Relaxed point defects in Er4Zr3O12 (P-1)

Each is one defect in a periodic cell, named by the atoms that it adds and removes. Nearby atoms may have rearranged, and its site needn't be the most stable one. Unless it was free, the lattice is the bulk crystal's, which may come from another functional.

Cr in place of one Er atom (CrEr15O48Zr12, charge +2, atomic moments summing to 0.9 μB), loosely relaxed in HSE06:
76
Lattice="7.3194 -6.2343 0.0047 7.2576 1.2885 -6.2786 10.5214 4.9459 6.2742" pbc="T T T"
Er 11.696 -3.249 -5.448
O 10.138 -1.55 -5.119
Zr 14.543 -1.395 -4.562
Zr 8.315 -1.619 -4.16
O 7.653 0.504 -4.044
Er 11.42 -0.11 -3.797
O 12.644 -1.938 -3.661
O 11.308 -4.284 -3.582
O 9.923 1.827 -3.466
O 15.626 -0.731 -2.838
O 9.54 -0.568 -2.736
Cr 8.514 1.276 -2.662
O 8.38 -2.977 -2.606
O 13.653 3.236 -2.596
Er 9.464 -4.9 -2.451
O 14.785 -3.56 -2.548
Er 14.711 1.32 -2.438
Zr 12.556 -3.401 -2.081
O 12.227 0.934 -1.965
O 18.528 0.915 -1.916
Zr 11.577 2.939 -1.875
O 5.555 0.793 -1.835
O 10.749 -3.411 -1.111
O 15.996 2.81 -1.106
O 8.194 0.7 -1
O 9.785 2.952 -1.033
O 13.175 -1.84 -0.874
Er 15.457 -1.774 -0.892
Er 9.247 -1.705 -0.894
Er 14.462 4.545 -0.824
O 19.556 -1.865 -0.593
O 7.026 -1.866 -0.448
O 1.973 0.501 -0.36
O 14.492 0.504 -0.354
O 20.818 0.52 -0.402
Zr 6.179 0.064 -0.062
Zr 12.556 -0.031 -0.029
Zr 18.835 0.025 0.029
O 16.858 -0.499 0.327
O 10.514 -0.436 0.368
O 4.288 -0.478 0.466
O 23.202 -0.516 0.461
O 6.681 -4.321 0.566
O 11.917 1.867 0.632
O 5.666 1.887 0.704
Er 10.696 -4.513 0.844
Er 9.683 1.705 0.798
O 18.228 1.827 0.823
Er 15.948 1.699 0.851
O 9.217 -2.818 1.07
O 15.387 -2.847 1.119
O 14.381 3.386 1.145
O 12.778 -0.99 1.909
O 19.074 -0.918 1.945
O 6.562 -0.763 1.893
Zr 12.52 3.343 2.022
Zr 13.612 -2.932 2.13
Er 16.673 -1.346 2.398
Er 10.401 -1.376 2.451
Er 15.52 4.858 2.487
O 10.436 2.983 2.616
O 11.463 -3.35 2.74
O 9.334 0.574 2.708
O 16.76 3.068 2.75
O 15.66 0.633 2.762
O 13.658 4.327 3.549
O 14.801 -1.876 3.56
O 12.595 1.939 3.604
Er 13.718 0.064 3.823
Zr 10.523 1.6 4.185
O 17.577 -0.394 4.338
Zr 16.807 1.597 4.257
O 14.99 1.61 5.157
Er 13.37 3.249 5.453
O 11.131 3.076 5.659
Zr 17.841 -1.239 6.211

Cr in place of one Er atom (CrEr15O48Zr12, charge +1, atomic moments summing to 1.8 μB), loosely relaxed in HSE06:
76
Lattice="7.3194 -6.2343 0.0047 7.2576 1.2885 -6.2786 10.5214 4.9459 6.2742" pbc="T T T"
O 13.969 -3.061 -5.574
Er 11.711 -3.238 -5.438
O 10.154 -1.53 -5.118
Zr 14.625 -1.638 -4.208
Zr 8.301 -1.536 -4.228
O 7.673 0.562 -4.125
Er 11.419 -0.093 -3.817
O 11.325 -4.3 -3.581
O 12.57 -1.952 -3.58
O 10.128 1.865 -3.518
O 14.774 -3.303 -2.661
O 8.408 -2.942 -2.699
O 15.77 -0.689 -2.708
O 9.505 -0.473 -2.722
O 13.628 3.215 -2.657
Cr 8.607 1.377 -2.566
Er 9.458 -4.874 -2.455
Er 14.721 1.317 -2.454
Zr 12.549 -3.405 -2.042
O 12.267 0.932 -1.971
Zr 11.538 2.911 -2.024
O 5.647 0.817 -1.857
O 18.543 0.924 -1.936
O 9.687 2.77 -1.179
O 10.731 -3.39 -1.112
O 15.973 2.826 -1.125
Er 9.162 -1.674 -0.9
O 13.203 -1.852 -0.801
O 6.928 -1.819 -0.759
Er 15.457 -1.784 -0.844
O 8.21 0.672 -0.816
Er 14.411 4.541 -0.839
O 19.453 -1.865 -0.721
O 18.416 4.346 -0.555
O 1.991 0.495 -0.384
O 14.496 0.512 -0.372
O 20.811 0.494 -0.384
Zr 6.25 0.014 -0.071
Zr 7.348 -6.187 0.036
Zr 12.56 -0.015 -0.023
Zr 18.824 0.02 0.01
O 4.331 -0.484 0.449
O 10.533 -0.463 0.352
O 16.86 -0.522 0.354
O 23.192 -0.522 0.415
O 18.22 1.848 0.744
O 5.682 1.877 0.692
O 11.903 1.851 0.687
Er 10.716 -4.528 0.826
Er 9.67 1.668 0.796
Er 15.947 1.706 0.835
O 15.428 -2.862 1.128
O 9.158 -2.821 1.096
O 14.344 3.399 1.12
O 12.805 -0.959 1.907
O 6.663 -0.939 1.879
O 19.084 -0.933 1.929
Zr 13.611 -2.919 2.084
Zr 12.521 3.33 2.062
Er 10.413 -1.355 2.431
Er 16.681 -1.341 2.436
Er 15.54 4.883 2.472
O 16.749 3.063 2.625
O 11.492 -3.293 2.665
O 9.34 0.584 2.703
O 15.63 0.624 2.719
O 10.443 2.994 2.679
O 13.677 4.337 3.549
O 14.788 -1.888 3.554
O 12.605 1.948 3.642
Er 13.729 0.064 3.835
Zr 10.53 1.605 4.226
Zr 16.813 1.64 4.188
O 17.587 -0.337 4.367
O 14.999 1.568 5.146
Er 13.409 3.261 5.451

Cr in place of one Er atom (CrEr15O48Zr12, atomic moments summing to 2.7 μB), relaxed in HSE06:
76
Lattice="7.3194 -6.2343 0.0047 7.2576 1.2885 -6.2786 10.5214 4.9459 6.2742" pbc="T T T"
Zr 7.292 1.307 -6.217
O 13.963 -3.077 -5.565
Er 11.711 -3.239 -5.437
O 10.141 -1.53 -5.119
Zr 14.613 -1.668 -4.177
Zr 8.302 -1.524 -4.214
O 7.639 0.492 -4.239
Er 11.421 -0.065 -3.835
O 11.329 -4.314 -3.589
O 12.537 -1.958 -3.589
O 10.251 1.916 -3.593
O 8.408 -2.926 -2.683
O 15.785 -0.666 -2.699
O 9.51 -0.438 -2.69
O 13.623 3.216 -2.669
O 14.742 -3.206 -2.646
Er 9.458 -4.861 -2.453
Er 14.71 1.312 -2.457
Cr 8.694 1.4 -2.536
Zr 12.56 -3.394 -2.051
Zr 11.533 2.898 -2.079
O 12.283 0.932 -1.96
O 5.689 0.834 -1.862
O 18.543 0.93 -1.937
O 9.678 2.693 -1.209
O 10.732 -3.373 -1.131
O 15.969 2.83 -1.127
Er 15.445 -1.795 -0.859
Er 9.131 -1.637 -0.87
O 13.202 -1.856 -0.766
O 6.891 -1.847 -0.756
Er 14.397 4.539 -0.845
O 19.428 -1.866 -0.74
O 8.189 0.563 -0.529
O 1.981 0.506 -0.401
O 14.509 0.509 -0.377
O 20.803 0.489 -0.387
Zr 6.273 0.007 -0.051
Zr 12.566 -0.008 -0.014
Zr 18.819 0.018 0.002
O 16.862 -0.525 0.35
O 4.309 -0.5 0.421
O 10.572 -0.484 0.372
O 23.172 -0.519 0.39
O 11.91 1.849 0.701
O 5.668 1.872 0.711
O 18.218 1.854 0.744
Er 10.723 -4.527 0.812
Er 9.647 1.644 0.8
Er 15.949 1.709 0.832
O 15.435 -2.851 1.12
O 9.143 -2.815 1.106
O 14.346 3.403 1.113
O 6.606 -0.968 1.921
O 12.836 -0.936 1.914
O 19.089 -0.928 1.921
Zr 13.609 -2.909 2.066
Zr 12.524 3.332 2.061
Er 10.404 -1.354 2.434
Er 16.684 -1.336 2.436
Er 15.57 4.892 2.466
O 16.737 3.043 2.626
O 11.514 -3.239 2.658
O 9.334 0.589 2.712
O 15.616 0.618 2.706
O 10.445 3.002 2.677
O 13.689 4.339 3.544
O 14.793 -1.894 3.554
O 12.611 1.94 3.622
Er 13.73 0.062 3.832
Zr 10.528 1.613 4.217
Zr 16.812 1.63 4.19
O 17.586 -0.325 4.345
O 14.987 1.552 5.141
Er 13.414 3.266 5.444
O 11.158 3.065 5.654

Cr in place of one Er atom (CrEr15O48Zr12, charge -1, atomic moments summing to 3.4 μB), loosely relaxed in HSE06:
76
Lattice="7.3194 -6.2343 0.0047 7.2576 1.2885 -6.2786 10.5214 4.9459 6.2742" pbc="T T T"
Zr 7.259 1.277 -6.252
O 13.956 -3.072 -5.588
Er 11.697 -3.236 -5.431
O 10.108 -1.529 -5.153
O 7.438 0.259 -4.454
Zr 14.587 -1.682 -4.15
Zr 8.291 -1.574 -4.175
Er 11.405 -0.064 -3.837
O 11.345 -4.333 -3.578
O 12.486 -1.959 -3.607
O 10.36 1.914 -3.517
O 9.502 -0.577 -2.713
O 15.788 -0.624 -2.692
O 13.629 3.225 -2.653
O 14.64 -3.057 -2.614
O 8.385 -2.999 -2.639
Er 9.487 -4.885 -2.427
Er 14.701 1.314 -2.446
Cr 8.952 1.311 -2.198
Zr 12.577 -3.385 -2.055
Zr 11.56 2.91 -2.041
O 5.719 0.841 -1.85
O 12.304 0.916 -1.935
O 18.532 0.927 -1.935
O 10.734 -3.399 -1.102
O 15.977 2.825 -1.122
O 9.75 2.91 -1.08
Er 15.431 -1.755 -0.85
Er 9.146 -1.693 -0.842
Er 14.407 4.543 -0.843
O 13.163 -1.868 -0.701
O 6.901 -1.841 -0.745
O 19.489 -1.836 -0.7
O 1.97 0.501 -0.363
O 14.517 0.497 -0.365
O 20.779 0.532 -0.386
O 8.231 0.554 -0.421
Zr 6.28 0.005 -0.037
Zr 12.562 -0.012 0
Zr 18.825 0.021 0.005
O 4.308 -0.507 0.409
O 10.581 -0.489 0.384
O 16.866 -0.496 0.377
O 23.11 -0.46 0.354
O 11.935 1.869 0.678
O 18.209 1.876 0.724
Er 9.672 1.699 0.841
Er 15.956 1.699 0.847
O 5.666 1.851 0.759
Er 10.719 -4.545 0.862
O 9.145 -2.834 1.138
O 15.417 -2.831 1.136
O 14.381 3.41 1.116
O 6.58 -0.967 1.941
O 12.839 -0.921 1.937
O 19.108 -0.912 1.93
Zr 12.55 3.349 2.049
Zr 13.599 -2.897 2.076
Er 10.388 -1.354 2.446
Er 16.685 -1.335 2.441
Er 15.651 4.894 2.441
O 10.458 3.003 2.63
O 11.521 -3.211 2.694
O 9.325 0.605 2.711
O 15.604 0.598 2.717
O 16.712 2.977 2.679
O 13.712 4.326 3.542
O 14.794 -1.895 3.564
O 12.623 1.922 3.573
Er 13.729 0.06 3.832
Zr 10.528 1.612 4.192
Zr 16.809 1.601 4.228
O 17.568 -0.361 4.328
O 14.975 1.552 5.15
Er 13.407 3.259 5.432
O 11.149 3.126 5.455

Cr in place of one Er atom (CrEr15O48Zr12, charge -2, atomic moments summing to 2.8 μB), loosely relaxed in HSE06:
76
Lattice="7.3194 -6.2343 0.0047 7.2576 1.2885 -6.2786 10.5214 4.9459 6.2742" pbc="T T T"
Zr 14.628 -4.845 -6.162
Er 11.661 -3.235 -5.439
O 10.111 -1.561 -5.133
O 7.341 0.273 -4.318
Zr 14.609 -1.76 -4.197
Zr 8.256 -1.61 -4.213
Er 11.43 -0.074 -3.81
O 11.329 -4.348 -3.577
O 12.512 -2.005 -3.589
O 10.468 1.944 -3.517
Cr 8.532 1.396 -3.112
O 9.411 -0.454 -2.801
O 14.705 -3.174 -2.682
O 8.393 -2.955 -2.66
O 15.786 -0.674 -2.717
O 13.641 3.199 -2.67
Er 9.458 -4.872 -2.469
Er 14.706 1.282 -2.467
Zr 12.538 -3.401 -2.015
Zr 11.543 2.89 -2.022
O 12.315 0.899 -1.902
O 18.54 0.916 -1.93
O 5.723 0.849 -1.838
O 10.72 -3.366 -1.127
O 15.977 2.834 -1.099
O 9.836 2.964 -0.981
O 6.847 -1.76 -0.853
Er 15.485 -1.801 -0.854
Er 9.091 -1.547 -0.873
Er 14.447 4.546 -0.825
O 13.224 -1.872 -0.748
O 19.549 -1.85 -0.678
O 2.011 0.49 -0.474
O 14.547 0.495 -0.385
O 20.774 0.524 -0.387
O 8.194 0.425 -0.094
Zr 6.254 0.012 0.007
Zr 12.597 -0.021 -0.001
Zr 18.824 -0.024 -0.017
O 10.623 -0.483 0.348
O 16.862 -0.519 0.381
O 23.129 -0.432 0.396
O 6.579 -4.189 0.467
O 4.268 -0.527 0.454
O 18.201 1.831 0.71
O 5.586 1.898 0.725
Er 10.631 -4.533 0.849
Er 9.666 1.688 0.827
O 11.979 1.824 0.753
Er 15.953 1.681 0.854
O 15.404 -2.845 1.148
O 9.135 -2.747 1.074
O 14.378 3.402 1.123
O 12.846 -0.937 1.929
O 19.101 -0.929 1.916
O 6.53 -1.019 1.963
Zr 13.58 -2.922 2.085
Zr 12.545 3.337 2.059
Er 10.389 -1.336 2.419
Er 16.673 -1.34 2.457
Er 15.617 4.872 2.457
O 16.691 2.937 2.649
O 11.508 -3.174 2.739
O 15.578 0.579 2.718
O 10.452 3.012 2.69
O 9.353 0.605 2.753
O 13.7 4.31 3.536
O 14.79 -1.9 3.578
O 12.601 1.927 3.618
Er 13.706 0.05 3.833
Zr 10.54 1.622 4.246
O 17.597 -0.341 4.3
Zr 16.784 1.581 4.266
O 14.921 1.549 5.119
Er 13.388 3.263 5.445
O 11.16 3.089 5.633

Cr in place of one Er atom (CrEr15O48Zr12, charge -3, atomic moments summing to 3.4 μB), loosely relaxed in HSE06:
76
Lattice="7.3194 -6.2343 0.0047 7.2576 1.2885 -6.2786 10.5214 4.9459 6.2742" pbc="T T T"
Zr 14.596 -4.816 -6.195
Er 11.674 -3.226 -5.449
O 10.126 -1.583 -5.166
O 7.539 0.114 -4.499
Zr 14.625 -1.827 -4.189
Zr 8.35 -1.692 -4.106
Er 11.414 -0.078 -3.806
O 11.306 -4.347 -3.576
O 12.545 -2.041 -3.641
O 10.453 1.893 -3.524
Cr 8.127 1.623 -3.325
O 9.575 -0.702 -2.733
O 15.782 -0.642 -2.722
O 13.63 3.208 -2.661
O 8.351 -3.06 -2.549
O 14.69 -3 -2.468
Er 14.688 1.282 -2.472
Er 9.482 -4.903 -2.44
Zr 12.535 -3.392 -2.028
Zr 11.501 2.863 -2.037
O 5.781 0.88 -1.862
O 12.321 0.89 -1.899
O 18.535 0.926 -1.915
O 10.733 -3.409 -1.106
O 15.984 2.824 -1.093
O 9.843 3.021 -0.965
O 6.836 -1.707 -0.886
Er 15.453 -1.732 -0.817
Er 9.092 -1.567 -0.835
Er 14.444 4.538 -0.827
O 13.147 -1.854 -0.706
O 19.561 -1.852 -0.676
O 1.993 0.493 -0.43
O 14.55 0.491 -0.364
O 20.799 0.506 -0.388
O 8.197 0.434 -0.105
Zr 6.263 0.005 0.031
Zr 12.584 -0.014 0.011
Zr 18.843 -0.027 -0.014
O 6.556 -4.086 0.267
O 4.259 -0.523 0.429
O 10.614 -0.473 0.387
O 16.883 -0.48 0.412
O 23.155 -0.422 0.433
O 11.983 1.848 0.724
O 5.592 1.89 0.748
Er 9.662 1.703 0.806
O 18.259 1.821 0.754
Er 10.645 -4.552 0.88
Er 15.998 1.696 0.883
O 9.142 -2.775 1.101
O 15.381 -2.825 1.148
O 14.406 3.414 1.128
O 6.512 -0.996 1.949
O 12.841 -0.933 1.95
O 19.13 -0.928 1.927
Zr 12.56 3.342 2.041
Zr 13.565 -2.921 2.094
Er 10.37 -1.332 2.442
Er 16.675 -1.34 2.466
Er 15.667 4.868 2.476
O 10.452 3.009 2.618
O 11.486 -3.186 2.74
O 9.329 0.622 2.738
O 15.589 0.583 2.736
O 16.722 2.941 2.689
O 13.738 4.297 3.544
O 14.796 -1.904 3.584
O 12.598 1.917 3.566
Er 13.709 0.054 3.83
Zr 10.528 1.65 4.2
O 17.572 -0.411 4.3
Zr 16.785 1.551 4.343
O 14.869 1.551 5.108
O 11.121 3.164 5.436
Er 13.362 3.26 5.446
